Relaxed crystal structures

NaSr2UF8 (I4/mmm), relaxed in r2SCAN+U:
{"group": "I4/mmm", "cell": {"a": 5.731, "c": 11.461}, "sites": [["Na", "2a", 0, 0, 0], ["Sr", "4d", 0, 0.5, 0.25], ["U", "2b", 0, 0, 0.5], ["F", "16m", 0.244, 0.244, 0.3767]]}

Ca2UF8 (I4/mmm), relaxed in r2SCAN+U:
{"group": "I4/mmm", "cell": {"a": 5.52, "c": 10.901}, "sites": [["Ca", "4d", 0, 0.5, 0.25], ["U", "2a", 0, 0, 0], ["F", "16m", 0.2324, 0.2324, 0.1284]]}

LiCaUF8 (I-4), relaxed in r2SCAN+U:
{"group": "I-4", "cell": {"a": 5.246, "c": 10.842}, "sites": [["Li", "2a", 0, 0, 0], ["Ca", "2c", 0, 0.5, 0.25], ["U", "2b", 0, 0, 0.5], ["F", "8g", 0.1654, 0.2027, 0.6556], ["F", "8g", 0.1743, 0.722, 0.0738]]}

AgUF6 (P42/mcm), relaxed in r2SCAN+U:
{"group": "P4_2/mcm", "cell": {"a": 5.303, "c": 9.08}, "sites": [["Ag", "2b", 0, 0, 0.25], ["U", "2c", 0.5, 0.5, 0], ["F", "4i", 0.222, 0.222, 0], ["F", "8o", 0.2956, 0.2956, 0.3436]]}

AgUF6 (P42/m), relaxed in r2SCAN+U:
{"group": "P4_2/m", "cell": {"a": 5.411, "c": 7.957}, "sites": [["Ag", "2a", 0, 0, 0], ["U", "2f", 0.5, 0.5, 0.25], ["F", "4j", 0.3125, 0.3708, 0], ["F", "8k", 0.1903, 0.2879, 0.3098]]}

Li2CaUF8 (I-4), relaxed in r2SCAN+U:
{"group": "I-4", "cell": {"a": 5.215, "c": 10.992}, "sites": [["Li", "2a", 0, 0, 0], ["Li", "2c", 0, 0.5, 0.25], ["Ca", "2b", 0, 0, 0.5], ["U", "2d", 0, 0.5, 0.75], ["F", "8g", 0.1591, 0.2744, 0.9156], ["F", "8g", 0.1645, 0.778, 0.3274]]}

LiGdUF8 (I-4), relaxed in r2SCAN+U:
{"group": "I-4", "cell": {"a": 5.327, "c": 10.954}, "sites": [["Li", "2a", 0, 0, 0], ["Gd", "2c", 0, 0.5, 0.25], ["U", "2b", 0, 0, 0.5], ["F", "8g", 0.1598, 0.2803, 0.0756], ["F", "8g", 0.173, 0.8006, 0.6637]]}

LiYF4 (I41/a), no spin, relaxed in r2SCAN+U:
{"group": "I4_1/a", "origin": 2, "cell": {"a": 5.158, "c": 10.73}, "sites": [["Li", "4a", 0, 0.25, 0.125], ["Y", "4b", 0, 0.25, 0.625], ["F", "16f", 0.2195, 0.4138, 0.456]]}
